Relaxed point defects in WFeSi (F-43m)

Each is one defect in a periodic cell, named by the atoms that it adds and removes. Nearby atoms may have rearranged, and its site needn't be the most stable one. Unless it was free, the lattice is the bulk crystal's, which may come from another functional.

One W vacancy (Fe16Si16W15, charge +2, atomic moments summing to 2.1 μB), loosely relaxed in r2SCAN:
47
Lattice="-5.5116 5.5116 -5.5116 5.5116 5.5116 -5.5116 -5.5116 -5.5116 -5.5116" pbc="T T T"
Fe -6.771 4.242 -15.259
Si -8.198 2.824 -13.845
Si -5.511 5.51 -13.687
Fe -4.102 4.102 -12.386
Fe -1.415 6.877 -12.435
W -8.283 2.733 -11.077
W -5.511 0.001 -11.019
W -2.731 2.729 -10.97
Si -5.511 2.767 -11.015
W -5.51 5.511 -11.011
Si -2.754 5.511 -11.019
Fe 1.256 1.266 -9.754
Fe -4.094 6.919 -9.655
Fe -4.155 1.401 -9.624
Fe -1.404 4.146 -9.619
W -8.285 -0.058 -8.291
Si -5.51 0.002 -8.257
W -2.733 0.057 -8.292
Si 2.687 2.687 -8.334
W -5.563 2.77 -8.254
W -0.058 2.754 -8.269
Si -5.509 5.509 -8.321
Si 0.002 5.513 -8.279
W 0.06 8.271 -8.271
Si -8.207 -2.814 -8.207
Si -2.81 2.811 -8.21
W 2.779 5.465 -8.241
W -2.775 5.557 -8.241
Fe -4.095 -1.366 -6.923
Fe -1.404 1.407 -6.874
Fe 1.356 4.106 -6.919
Fe -1.352 6.917 -6.92
Fe -6.808 -4.209 -6.807
Fe -4.2 4.203 -6.817
W 2.776 2.779 -5.563
Si -5.514 -2.68 -5.521
W -5.51 0.002 -5.515
Si -2.754 0.002 -5.508
Si -5.505 2.687 -5.523
Si 0.004 2.744 -5.503
W -2.776 2.782 -5.46
Si -2.699 5.509 -5.515
Si 2.703 5.513 -5.514
Fe -1.415 -1.41 -4.144
Fe -4.102 1.366 -4.107
Fe -1.352 4.107 -4.111
W 0.056 2.743 -2.743

One W vacancy (Fe16Si16W15, charge +4, atomic moments summing to 2.1 μB), loosely relaxed in r2SCAN:
47
Lattice="-5.5116 5.5116 -5.5116 5.5116 5.5116 -5.5116 -5.5116 -5.5116 -5.5116" pbc="T T T"
Fe -6.716 4.294 -15.313
Fe -4.092 4.105 -12.382
Fe -1.42 6.868 -12.438
W -8.272 2.731 -11.085
W -5.514 0.004 -11.024
W -2.736 2.723 -10.957
Si -5.505 2.769 -11.019
Si 0.007 2.857 -11.011
W -5.51 5.51 -11.023
Si -2.756 5.511 -11.016
W 0.002 5.507 -11.02
Fe 1.232 1.237 -9.778
Fe -4.093 6.929 -9.664
Fe -4.16 1.41 -9.611
Fe -1.421 4.151 -9.611
Si -5.504 5.496 -8.369
W -8.27 -0.061 -8.284
Si -5.508 0.002 -8.256
W -2.743 0.067 -8.283
W -0.072 2.75 -8.274
Si 2.675 2.679 -8.34
W -5.585 2.762 -8.261
Si 0.006 5.51 -8.278
Si -2.68 8.341 -8.34
W 0.073 8.27 -8.27
Si 0.006 0.009 -8.161
Si -2.838 2.831 -8.189
W 2.776 5.446 -8.237
W -2.76 5.571 -8.245
Si 2.821 8.2 -8.199
Fe -4.093 -1.363 -6.931
Fe -1.418 1.413 -6.871
Fe 1.354 4.098 -6.925
Fe -1.344 6.925 -6.927
Fe -4.27 4.26 -6.755
W 2.772 2.771 -5.579
Si -2.756 -0.005 -5.51
Si -5.509 2.651 -5.523
Si 0.005 2.749 -5.51
W -2.757 2.769 -5.45
Si -2.687 5.516 -5.517
Si 2.664 5.512 -5.515
Fe -1.423 -1.414 -4.156
Fe -4.093 1.356 -4.107
Fe -1.347 4.108 -4.109
W 0.056 2.754 -2.756
Fe -1.222 1.244 -1.243

One W vacancy (Fe16Si16W15, charge -2, atomic moments summing to 1.9 μB), loosely relaxed in r2SCAN:
47
Lattice="-5.5116 5.5116 -5.5116 5.5116 5.5116 -5.5116 -5.5116 -5.5116 -5.5116" pbc="T T T"
Si -8.241 2.777 -13.798
Si -5.507 5.507 -13.78
Fe -1.355 1.341 -12.363
Fe -4.115 4.114 -12.402
Si -8.282 -0.002 -11.019
W -8.277 2.736 -11.045
W -2.737 2.733 -10.997
Si -5.509 2.758 -11.023
W -5.508 5.509 -11.033
Si -2.752 5.512 -11.024
Fe -4.143 1.383 -9.641
Fe -1.385 4.139 -9.639
W -8.283 -0.01 -8.291
Si -5.512 0 -8.26
W -2.739 0.021 -8.29
W -0.023 2.739 -8.282
W -5.534 2.769 -8.252
Si -5.507 5.512 -8.288
Si 0.003 5.515 -8.266
W 0.021 8.286 -8.289
Si -8.231 -2.788 -8.234
Si -2.778 2.777 -8.243
W -2.767 5.531 -8.248
W 2.776 5.484 -8.246
Fe -4.123 -1.374 -6.902
Fe -6.895 1.374 -6.896
Fe -1.383 1.382 -6.889
Fe -4.135 4.145 -6.897
Fe 1.369 4.126 -6.899
Fe -1.366 6.894 -6.896
Si -5.506 -2.731 -5.51
W -5.508 0.009 -5.511
Si -2.751 0.003 -5.509
Si -5.507 2.759 -5.507
W -2.771 2.777 -5.503
Si 0 2.752 -5.508
W 2.771 2.775 -5.535
W -0.009 5.509 -5.51
Si 2.736 5.511 -5.511
Fe 4.117 4.149 -4.153
Fe -4.133 -4.128 -4.148
Fe -1.385 -1.385 -4.142
Fe -4.115 1.375 -4.116
Fe 1.389 1.388 -4.141
Fe -1.366 4.119 -4.12
Si -2.779 -2.778 -2.778
W 0.038 2.737 -2.739

One W vacancy (Fe16Si16W15, charge -4, atomic moments summing to 1.8 μB), loosely relaxed in r2SCAN:
47
Lattice="-5.5116 5.5116 -5.5116 5.5116 5.5116 -5.5116 -5.5116 -5.5116 -5.5116" pbc="T T T"
Fe -4.128 4.135 -12.404
Si -8.283 0 -11.018
Si -2.702 -0.012 -11.01
W -8.275 2.741 -11.033
W -2.739 2.737 -11.024
Si 0.003 2.744 -11.015
Si -5.506 2.759 -11.02
W -5.51 5.511 -11.037
Si -2.756 5.512 -11.026
Si -0.009 8.327 -11.012
Fe -4.139 1.379 -9.65
Fe -4.139 6.883 -9.652
Fe -9.596 1.415 -9.633
Fe -1.379 4.139 -9.646
Si -8.259 -2.761 -8.26
W -8.281 -0.001 -8.29
Si -5.51 0.004 -8.262
W -2.74 -0.009 -8.288
Si -0.007 -0.007 -8.329
W -0.001 2.739 -8.285
W -5.513 2.771 -8.252
Si -2.758 2.76 -8.261
Si -5.512 5.507 -8.255
W -2.765 5.518 -8.252
Si 0.005 5.511 -8.268
Si -2.76 8.26 -8.26
W -0.003 8.282 -8.285
Fe -4.137 -1.375 -6.889
Fe -6.884 1.377 -6.894
Fe -1.374 1.38 -6.893
Fe -4.094 4.125 -6.919
Fe 1.375 4.138 -6.893
Fe -1.365 6.884 -6.886
W -5.508 0.009 -5.514
Si -2.755 0.004 -5.51
W -2.769 2.775 -5.512
Si 0 2.753 -5.513
W 2.768 2.77 -5.506
W 0.009 5.511 -5.512
Fe -1.379 -1.379 -4.141
Fe -4.128 1.376 -4.137
Fe 4.042 4.05 -4.059
Fe -1.366 4.13 -4.133
Si -2.757 -2.758 -2.758
W -2.738 -0.001 -2.738
W 0.012 2.742 -2.743
Fe -1.387 1.398 -1.397

One W vacancy (Fe16Si16W15, charge +3, atomic moments summing to 0.9 μB), loosely relaxed in r2SCAN:
47
Lattice="-5.5116 5.5116 -5.5116 5.5116 5.5116 -5.5116 -5.5116 -5.5116 -5.5116" pbc="T T T"
Fe -6.762 4.247 -15.265
W -5.446 2.765 -13.786
Fe -6.855 1.414 -12.429
Fe -4.095 4.101 -12.383
W -8.264 2.747 -11.086
W -2.73 8.292 -11.077
W -5.499 0.002 -11.017
W -2.73 2.729 -10.965
Si -5.498 2.762 -11.015
Si -0.018 2.866 -11.034
Si -2.759 5.513 -11.012
Fe 1.189 1.193 -9.829
Fe -6.928 4.088 -9.669
Fe -6.856 -1.403 -9.612
Fe -4.148 1.399 -9.623
Fe -1.408 4.155 -9.607
Fe 1.407 6.876 -9.61
W -5.449 -2.771 -8.25
W -8.265 -0.064 -8.277
Si -5.499 0.001 -8.26
W -2.733 0.063 -8.292
Si 2.668 2.675 -8.348
W -5.564 2.772 -8.251
W -0.072 2.754 -8.269
Si -5.513 5.507 -8.33
Si 0.003 5.516 -8.273
Si -2.684 8.334 -8.334
Si -2.825 2.819 -8.204
W -2.777 5.569 -8.239
Si -0.016 -0.004 -8.146
Fe -4.09 -1.36 -6.924
Fe -6.93 1.353 -6.938
Fe -1.41 1.418 -6.867
Fe 1.356 4.099 -6.924
Fe -6.791 -4.223 -6.796
Fe -4.215 4.217 -6.804
W -5.506 0.009 -5.507
Si -2.758 0.01 -5.506
W 0.005 0.005 -5.496
Si -5.511 2.682 -5.525
Si 0.003 2.75 -5.501
W -2.777 2.785 -5.451
Si -2.671 5.498 -5.526
Si 2.707 5.509 -5.517
Fe 1.413 1.415 -4.147
W -2.729 -0.05 -2.73
Si -2.688 2.694 -2.693

One W vacancy (Fe16Si16W15, charge +1, atomic moments summing to 1 μB), loosely relaxed in r2SCAN:
47
Lattice="-5.5116 5.5116 -5.5116 5.5116 5.5116 -5.5116 -5.5116 -5.5116 -5.5116" pbc="T T T"
Fe -6.781 4.23 -15.251
Si -2.702 2.702 -13.723
Fe -4.106 4.108 -12.393
W -8.286 2.728 -11.064
W -2.732 2.73 -10.978
Si -5.51 2.764 -11.016
Si 0.003 2.809 -11.01
Si -2.755 5.511 -11.021
Fe 1.324 1.324 -9.698
Fe -4.101 6.916 -9.654
Fe -4.148 1.395 -9.629
Fe -1.404 4.142 -9.621
Si -2.695 -2.695 -8.327
W -8.287 -0.043 -8.295
Si -5.509 0.002 -8.259
W -2.734 0.049 -8.293
W -0.058 2.743 -8.281
Si 2.698 2.706 -8.316
W -5.568 2.767 -8.256
Si -5.509 5.499 -8.32
Si 0.002 5.507 -8.273
W 0.051 8.274 -8.275
Si 0.006 0.02 -8.204
Si -2.813 2.805 -8.217
W -2.773 5.551 -8.242
Fe -4.101 -1.372 -6.917
Fe -6.917 1.365 -6.919
Fe -1.405 1.404 -6.88
Fe 1.366 4.114 -6.911
Fe -1.354 6.914 -6.916
Fe -6.806 -4.211 -6.81
Fe -4.186 4.183 -6.838
W 2.778 2.779 -5.561
W -5.514 -0.005 -5.514
Si -2.754 0 -5.509
W -0.002 0.001 -5.509
Si -5.506 2.694 -5.53
Si 0.003 2.75 -5.51
W -2.775 2.781 -5.469
Si -2.739 5.512 -5.511
W -0.015 5.509 -5.511
Si 2.701 5.512 -5.513
Fe -1.405 -1.406 -4.146
Fe -4.107 1.367 -4.109
Fe -1.355 4.11 -4.111
W -2.732 -0.047 -2.732
W 0.049 2.741 -2.742

One W vacancy (Fe16Si16W15, charge +5, atomic moments summing to 1.1 μB), relaxed in r2SCAN:
47
Lattice="-5.5116 5.5116 -5.5116 5.5116 5.5116 -5.5116 -5.5116 -5.5116 -5.5116" pbc="T T T"
Fe -6.858 1.423 -12.439
Fe -4.082 4.095 -12.384
W -8.266 2.745 -11.096
W -5.496 0.003 -11.019
Si -2.834 0.002 -11.021
W -2.744 2.732 -10.954
Si -5.503 2.766 -11.025
Si -0.013 2.881 -11.034
Si -2.756 5.51 -11.018
W 0.003 5.516 -11.017
Si 0.003 8.163 -11.015
Fe -9.858 1.162 -9.861
Fe -1.213 9.808 -9.812
Fe -6.928 4.088 -9.674
Fe -4.087 6.935 -9.669
Fe -6.856 -1.414 -9.602
Fe -4.162 1.414 -9.609
Fe -1.419 4.155 -9.598
W -8.266 -0.072 -8.279
Si -5.503 -0.004 -8.255
W -2.744 0.07 -8.292
W -0.07 2.746 -8.278
Si 2.672 2.673 -8.35
W -5.573 2.767 -8.257
W 2.767 5.444 -8.251
Si -0.001 5.516 -8.268
W -2.77 5.587 -8.252
Si -2.672 8.346 -8.347
W 0.075 8.283 -8.286
Si -2.838 2.836 -8.186
Si -0.012 -0.01 -8.142
Fe -4.08 -1.359 -6.93
Fe -6.927 1.35 -6.936
Fe -1.419 1.426 -6.87
Fe 1.349 4.097 -6.926
Fe -4.3 4.297 -6.723
Fe 4.291 6.728 -6.729
W 2.768 2.773 -5.58
Si -2.756 0.004 -5.512
W 0.002 0.004 -5.509
Si 0 2.752 -5.506
Si -2.635 5.5 -5.524
W -2.769 2.771 -5.436
Fe -4.088 1.356 -4.089
Si 0.004 0.009 -2.859
Si -2.671 2.675 -2.675
W 0.075 2.737 -2.739

One W vacancy (Fe16Si16W15, charge -3, atomic moments summing to 0.9 μB), loosely relaxed in r2SCAN:
47
Lattice="-5.5116 5.5116 -5.5116 5.5116 5.5116 -5.5116 -5.5116 -5.5116 -5.5116" pbc="T T T"
Si -2.74 2.741 -13.762
Fe -4.128 4.136 -12.404
W -8.272 2.741 -11.052
Si -8.236 0.002 -11.019
Si -2.7 -0.015 -11.007
W -2.742 2.739 -11.019
Si -5.504 2.76 -11.019
Si -0.001 2.763 -11.014
Si -2.758 5.512 -11.026
Si -0.013 8.307 -11.012
Fe -9.602 1.376 -9.672
Fe -6.899 4.121 -9.652
Fe -4.136 6.885 -9.655
Fe -4.14 1.388 -9.642
Fe -1.388 4.14 -9.634
W -8.279 -0.019 -8.29
Si -5.508 0.006 -8.263
W -2.744 0.001 -8.288
Si -0.013 -0.008 -8.314
Si -8.284 2.735 -8.289
W -0.01 2.73 -8.294
Si -5.512 5.507 -8.28
W -2.761 5.537 -8.251
Si 0.007 5.511 -8.268
W 0.007 8.287 -8.289
W -5.523 2.782 -8.24
Si -2.775 2.777 -8.245
W 2.769 5.504 -8.249
Fe -4.136 -1.373 -6.888
Fe -6.892 1.377 -6.906
Fe -1.382 1.39 -6.892
Fe 1.373 4.129 -6.901
Fe -4.099 4.167 -6.878
Fe -1.358 6.887 -6.889
W -5.513 0.011 -5.513
Si -2.758 0.005 -5.511
W -0.001 -0.001 -5.529
W -2.765 2.776 -5.494
Si 0.002 2.754 -5.515
W 2.765 2.769 -5.517
W 0.025 5.512 -5.512
Fe -4.126 1.375 -4.136
Fe 4.039 4.049 -4.062
Fe -1.361 4.128 -4.13
Si 2.753 2.753 -2.752
W 0.021 2.739 -2.739
Fe -1.377 1.382 -1.384

One W vacancy (Fe16Si16W15, charge -5, atomic moments summing to 0.9 μB), relaxed in r2SCAN:
47
Lattice="-5.5116 5.5116 -5.5116 5.5116 5.5116 -5.5116 -5.5116 -5.5116 -5.5116" pbc="T T T"
Fe -4.141 4.14 -12.407
Si -8.296 0.015 -11.007
W -5.494 0.001 -11.023
Si -2.657 0 -11.022
W -8.276 2.74 -11.018
W -2.739 2.735 -11.041
Si 0.001 2.665 -11.02
Si -5.506 2.76 -11.02
W -5.51 5.51 -11.039
Si -2.755 5.507 -11.023
Si -0.014 8.305 -11.009
Fe -6.876 4.136 -9.652
Fe -4.137 6.876 -9.652
Fe -4.136 1.376 -9.648
Fe -9.535 1.454 -9.572
Fe -1.374 4.132 -9.647
Fe -1.469 9.551 -9.569
Si 0 0.002 -8.357
W -8.277 0.007 -8.285
Si -5.506 0.001 -8.261
W -2.739 -0.017 -8.289
W 0.016 2.738 -8.286
Si -8.248 2.771 -8.251
W -5.509 2.772 -8.251
Si -2.752 2.756 -8.266
W -2.767 5.51 -8.251
Si 0.002 5.508 -8.268
W 2.767 5.522 -8.254
Si -2.769 8.252 -8.252
W -0.007 8.28 -8.282
Fe -4.142 -1.381 -6.883
Fe -6.877 1.373 -6.889
Fe -1.374 1.377 -6.894
Fe -4.102 4.124 -6.9
Fe 1.376 4.142 -6.882
Fe -1.365 6.879 -6.887
W -5.51 -0.014 -5.513
Si -2.755 -0.001 -5.514
W -2.768 2.773 -5.515
Si 0.002 2.752 -5.514
W 2.767 2.77 -5.502
Fe -4.136 1.372 -4.147
Fe -1.365 4.138 -4.146
Si -2.769 2.77 -2.77
Si -0.013 0.013 -2.716
W -0.007 2.742 -2.744
Fe -1.467 1.454 -1.474

One interstitial W atom (Fe16Si16W17, charge +4), relaxed in r2SCAN:
49
Lattice="-5.5116 5.5116 -5.5116 5.5116 5.5116 -5.5116 -5.5116 -5.5116 -5.5116" pbc="T T T"
Si -5.455 5.445 -13.702
Fe -4.143 4.146 -12.418
W -2.865 2.849 -11.138
W -5.502 0.007 -11.021
W -8.261 2.742 -11.018
Si -5.554 2.752 -11.026
W -0.018 5.519 -11.014
Si -2.757 5.553 -11.025
Si -0.002 8.232 -11.021
W -2.743 8.268 -11.017
Fe -9.635 1.355 -9.663
Fe -4.136 1.391 -9.654
W -1.364 1.375 -9.652
Fe -1.402 4.127 -9.661
Fe -1.361 9.648 -9.653
Fe -6.892 4.124 -9.65
W -8.24 0.009 -8.285
Si -5.528 0.001 -8.268
W -5.536 2.746 -8.282
Si -8.261 2.753 -8.268
W -2.742 5.537 -8.286
Si 0.001 5.513 -8.267
W -0.012 8.237 -8.284
Si -2.754 8.257 -8.268
W -2.846 -0.085 -8.153
Si -2.814 2.815 -8.196
W 0.08 2.833 -8.158
Fe -4.157 -1.397 -6.863
Fe -6.888 1.377 -6.902
Fe -1.385 1.371 -6.871
Fe -4.122 4.12 -6.906
Fe 1.413 4.156 -6.858
Fe -1.375 6.887 -6.904
Si -5.466 -2.699 -5.588
W -5.399 5.417 -5.627
Si 2.716 5.46 -5.582
Si -2.765 -0.005 -5.47
W -0.018 0.012 -5.488
W -2.741 2.741 -5.488
Si 0.01 2.759 -5.485
Si -2.702 5.512 -5.515
Fe -4.135 1.374 -4.134
Fe 1.378 1.379 -4.136
Fe -1.371 4.133 -4.14
W -2.754 -0.002 -2.757
Si -0.004 0.005 -2.793
Si -2.751 2.751 -2.792
W -0.003 2.754 -2.769
Fe -1.376 1.378 -1.411

One interstitial W atom (Fe16Si16W17, charge +6, atomic moments summing to 2 μB), relaxed in r2SCAN:
49
Lattice="-5.5116 5.5116 -5.5116 5.5116 5.5116 -5.5116 -5.5116 -5.5116 -5.5116" pbc="T T T"
Si -5.463 5.443 -13.698
Fe -4.142 4.149 -12.422
W -2.872 2.85 -11.137
W -5.519 0.011 -11.015
W -8.251 2.74 -11.014
Si -5.551 2.757 -11.022
Si -2.757 5.545 -11.023
W -0.014 5.53 -11.017
Si 0 8.235 -11.02
W -2.744 8.251 -11.02
Fe -9.642 1.365 -9.654
W -1.366 1.373 -9.671
Fe -6.89 4.126 -9.651
Fe -1.392 4.128 -9.653
Fe -4.13 6.888 -9.651
Fe -4.13 1.386 -9.648
Fe -1.365 9.647 -9.648
W -8.242 0.011 -8.285
Si -5.538 -0.002 -8.266
W -5.535 2.744 -8.283
Si -8.245 2.758 -8.265
W -2.74 5.537 -8.281
Si 0.007 5.521 -8.269
W -0.014 8.236 -8.279
Si -2.761 8.251 -8.27
W -2.86 -0.087 -8.153
Si -2.804 2.819 -8.194
W 0.098 2.838 -8.156
Fe -4.151 -1.4 -6.87
Fe -6.888 1.376 -6.901
Fe -1.382 1.373 -6.884
Fe -4.122 4.116 -6.909
Fe 1.403 4.155 -6.868
Fe -1.375 6.887 -6.9
Si -5.458 -2.678 -5.582
W -5.393 5.415 -5.628
Si 2.701 5.441 -5.578
Si -2.762 -0.005 -5.475
W -0.017 0.013 -5.49
W -2.74 2.74 -5.49
Si 0.008 2.759 -5.483
Si -2.711 5.509 -5.511
Fe -4.136 1.374 -4.139
Fe -1.373 4.133 -4.14
W -2.743 0.007 -2.77
Si 0.002 0.004 -2.794
W -0.013 2.746 -2.777
Si -2.757 2.752 -2.793
Fe -1.376 1.377 -1.396

One interstitial W atom (Fe16Si16W17, charge +5, atomic moments summing to 2.9 μB), loosely relaxed in r2SCAN:
49
Lattice="-5.5116 5.5116 -5.5116 5.5116 5.5116 -5.5116 -5.5116 -5.5116 -5.5116" pbc="T T T"
Si -5.457 5.449 -13.71
Fe -4.151 4.154 -12.42
W -2.869 2.857 -11.119
Si -8.223 -0.003 -11.019
W -5.519 0.008 -11.017
W -8.259 2.746 -11.019
Si -5.551 2.756 -11.019
Si -2.756 5.543 -11.023
W -0.011 5.523 -11.02
Si 0.001 8.229 -11.019
W -2.749 8.254 -11.022
Fe -9.632 1.365 -9.658
W -1.378 1.37 -9.663
Fe -6.893 4.127 -9.652
Fe -1.387 4.139 -9.651
Fe -4.124 6.887 -9.65
Fe -1.359 9.633 -9.654
Fe -4.14 1.387 -9.649
W -8.252 0.004 -8.279
Si -5.539 -0.001 -8.269
W -5.539 2.745 -8.281
Si -8.249 2.756 -8.268
W -2.74 5.535 -8.28
Si 0.004 5.53 -8.27
W -0.007 8.248 -8.273
Si -2.76 8.253 -8.272
W -2.859 -0.088 -8.17
Si -2.809 2.821 -8.198
W 0.095 2.845 -8.173
Fe -4.154 -1.402 -6.87
Fe -6.889 1.376 -6.902
Fe -1.377 1.378 -6.886
Fe -4.12 4.115 -6.909
Fe 1.404 4.156 -6.874
Fe -1.376 6.887 -6.899
Si -5.455 -2.685 -5.573
W -5.393 5.409 -5.618
Si 2.699 5.44 -5.575
Si -2.76 -0.003 -5.486
W -0.015 0.011 -5.496
W -2.741 2.738 -5.487
Si 0.008 2.756 -5.488
Fe -4.131 1.372 -4.137
Fe -1.372 4.128 -4.139
W -2.741 0.007 -2.77
Si -0.002 0.004 -2.791
W -0.009 2.745 -2.772
Si -2.757 2.752 -2.777
Fe -1.367 1.372 -1.386

One interstitial Fe atom (Fe17Si16W16, charge +3, atomic moments summing to 3 μB), relaxed in r2SCAN:
49
Lattice="-5.5116 5.5116 -5.5116 5.5116 5.5116 -5.5116 -5.5116 -5.5116 -5.5116" pbc="T T T"
Si -5.491 5.469 -13.737
Fe -4.137 4.146 -12.418
W -2.826 2.831 -11.107
W -5.495 0.006 -11.019
W -8.274 2.745 -11.018
Si -5.533 2.754 -11.024
Si -2.755 5.54 -11.023
W -0.008 5.513 -11.02
Si -0.002 8.241 -11.021
W -2.75 8.27 -11.022
Fe 1.342 1.368 -9.654
Fe -1.385 4.125 -9.654
Fe -1.373 9.649 -9.651
Fe -4.092 1.381 -9.648
Fe -1.367 1.379 -9.645
Fe -6.89 4.123 -9.65
W -8.267 0.007 -8.281
Si -5.524 -0.001 -8.267
W -5.51 2.747 -8.279
Si -8.259 2.755 -8.266
W -2.751 5.52 -8.277
Si 0 5.524 -8.267
Si -2.754 8.249 -8.268
W -0.004 8.256 -8.275
W -2.819 -0.076 -8.192
Si -2.778 2.793 -8.228
W 0.058 2.823 -8.197
Fe -4.141 -1.394 -6.876
Fe -6.888 1.376 -6.904
Fe -1.382 1.373 -6.894
Fe -4.128 4.12 -6.906
Fe 1.391 4.148 -6.876
Fe -1.375 6.887 -6.891
Si -5.496 -2.721 -5.556
W -5.44 5.434 -5.594
Si -2.758 -0.002 -5.484
W -0.006 0.004 -5.505
W -2.751 2.748 -5.504
Si 0.003 2.757 -5.493
Si -2.728 5.512 -5.512
Si 2.746 5.481 -5.549
Fe -4.134 1.375 -4.135
Fe 1.378 1.378 -4.138
Fe -1.373 4.137 -4.139
W -2.754 0 -2.757
Si -0.002 0.002 -2.782
Si -2.753 2.753 -2.78
W -0.002 2.752 -2.764
Fe -1.376 1.375 -1.385

One interstitial Fe atom (Fe17Si16W16, charge +5, atomic moments summing to 5 μB), relaxed in r2SCAN:
49
Lattice="-5.5116 5.5116 -5.5116 5.5116 5.5116 -5.5116 -5.5116 -5.5116 -5.5116" pbc="T T T"
Si -5.494 5.467 -13.737
Fe -6.888 1.376 -12.397
Fe -1.376 1.376 -12.395
Fe -4.137 4.147 -12.418
W -2.834 2.829 -11.105
W -5.512 0.007 -11.016
W -8.267 2.746 -11.016
Si -5.535 2.758 -11.021
Si -2.756 5.536 -11.021
Si 0.002 8.241 -11.02
W -2.753 8.252 -11.025
Fe -1.377 1.369 -9.667
Fe -6.888 4.126 -9.651
Fe -4.134 6.888 -9.65
Fe -4.095 1.379 -9.646
Fe 1.344 1.374 -9.648
Fe -1.378 4.133 -9.649
Fe -1.374 9.642 -9.65
W -8.266 0.007 -8.279
Si -5.534 -0.004 -8.266
W -5.513 2.746 -8.278
Si -8.246 2.76 -8.265
W -2.752 5.524 -8.269
Si 0.004 5.533 -8.268
Si -2.758 8.245 -8.268
W -0.002 8.251 -8.268
W -2.83 -0.073 -8.19
Si -2.77 2.799 -8.228
W 0.075 2.826 -8.191
Fe -4.138 -1.397 -6.882
Fe -6.888 1.376 -6.904
Fe -1.376 1.377 -6.904
Fe -4.128 4.116 -6.907
Fe 1.385 4.149 -6.881
Si -5.49 -2.707 -5.551
W -5.431 5.436 -5.596
Si 2.732 5.462 -5.552
W -5.514 0.012 -5.514
Si -2.756 -0.002 -5.49
W -0.009 0.007 -5.507
W -2.747 2.747 -5.507
Si 0.003 2.756 -5.49
Si -2.731 5.509 -5.51
Fe -4.128 1.375 -4.139
Fe -1.377 4.135 -4.139
W -2.744 0.006 -2.765
Si 0.001 0.001 -2.78
W -0.01 2.747 -2.765
Si -2.756 2.754 -2.779

W in place of one Fe atom (Fe15Si16W17, charge +4), loosely relaxed in r2SCAN:
48
Lattice="-5.5116 5.5116 -5.5116 5.5116 5.5116 -5.5116 -5.5116 -5.5116 -5.5116" pbc="T T T"
W -5.568 2.75 -13.758
Si -5.473 5.51 -13.78
W -2.591 5.305 -13.519
Fe -4.144 4.091 -12.353
Fe -1.411 6.919 -12.38
W -5.497 0.016 -11.015
Si -2.753 0.014 -11.011
Si -5.475 2.742 -10.998
W -2.736 2.747 -11.016
Si -2.802 5.536 -10.952
W -0.039 5.517 -11.04
Si -0.014 8.261 -11.014
W -9.302 1.313 -9.702
Fe -4.122 1.374 -9.653
Fe -1.375 4.13 -9.649
Fe 1.332 6.889 -9.643
W -5.566 -2.727 -8.28
Si -5.47 0.028 -8.285
W -2.736 0.012 -8.282
W -5.515 2.745 -8.285
Si -2.744 2.74 -8.285
W -0.002 2.763 -8.266
W -2.792 5.487 -8.332
Si -0.017 5.518 -8.272
Si 2.699 8.215 -8.285
W 2.729 5.556 -8.249
Si 2.807 2.902 -8.126
Fe -4.139 -1.33 -6.934
Fe -1.375 1.38 -6.898
Fe -4.159 4.083 -6.949
Fe 1.353 4.166 -6.865
Fe -1.439 6.867 -6.885
W -2.599 -2.507 -5.714
Si -2.672 5.293 -5.743
W -5.543 5.474 -5.556
Si -5.469 -2.758 -5.513
W -0.042 -0.011 -5.511
Si -2.802 0.071 -5.493
W -2.794 2.7 -5.543
Si -0.02 2.758 -5.509
W 2.728 2.781 -5.474
Fe -1.442 4.154 -4.163
Fe -1.415 -1.35 -4.111
Fe 1.329 1.39 -4.14
Fe 4.133 4.134 -4.136
Si -0.014 0.014 -2.767
Si 2.699 2.744 -2.812
Fe -1.38 1.382 -1.383

Fe in place of one W atom (Fe17Si16W15, charge +2, atomic moments summing to 4 μB), loosely relaxed in r2SCAN:
48
Lattice="-5.5116 5.5116 -5.5116 5.5116 5.5116 -5.5116 -5.5116 -5.5116 -5.5116" pbc="T T T"
Fe -4.137 4.103 -12.417
W -8.286 2.732 -11.062
Si -5.526 2.747 -11.032
W -2.761 2.727 -11.022
Si -0.015 2.768 -11.034
Si -2.772 5.495 -11.036
Si -0.019 8.226 -11.036
Fe 1.321 1.326 -9.7
Fe -4.161 1.37 -9.656
Fe -1.407 4.121 -9.653
Fe -4.134 6.884 -9.671
Fe -1.351 9.661 -9.698
W -8.289 -0.038 -8.293
Si -5.527 -0.013 -8.275
W -2.766 0.005 -8.294
Si -0.017 -0.014 -8.253
W -5.55 2.744 -8.279
W -0.043 2.74 -8.283
Si 2.716 2.716 -8.306
Si -2.795 2.761 -8.261
W -2.783 5.511 -8.273
Si -0.017 5.496 -8.289
W 2.748 5.479 -8.273
Si 2.761 8.232 -8.26
W 0.008 8.252 -8.283
Fe -4.135 -1.392 -6.921
Fe -6.921 1.357 -6.921
Fe -1.407 1.375 -6.905
Fe -4.189 4.148 -6.876
Fe 1.354 4.109 -6.917
Fe -1.383 6.88 -6.918
W -5.529 -0.016 -5.53
Si -2.773 -0.013 -5.525
W -0.017 -0.016 -5.53
Si -0.019 2.734 -5.522
W 2.742 2.747 -5.549
W -2.786 2.752 -5.511
Si -2.762 5.498 -5.521
W -0.017 5.496 -5.528
Si 2.729 5.496 -5.521
Fe -1.41 -1.407 -4.159
Fe -4.136 1.355 -4.142
Fe -1.381 4.107 -4.145
Si -0.017 -0.016 -2.796
W 0.005 2.737 -2.768
Si 2.761 2.764 -2.793
Fe -1.351 1.329 -1.364
Fe -0.018 -0.019 -0.023
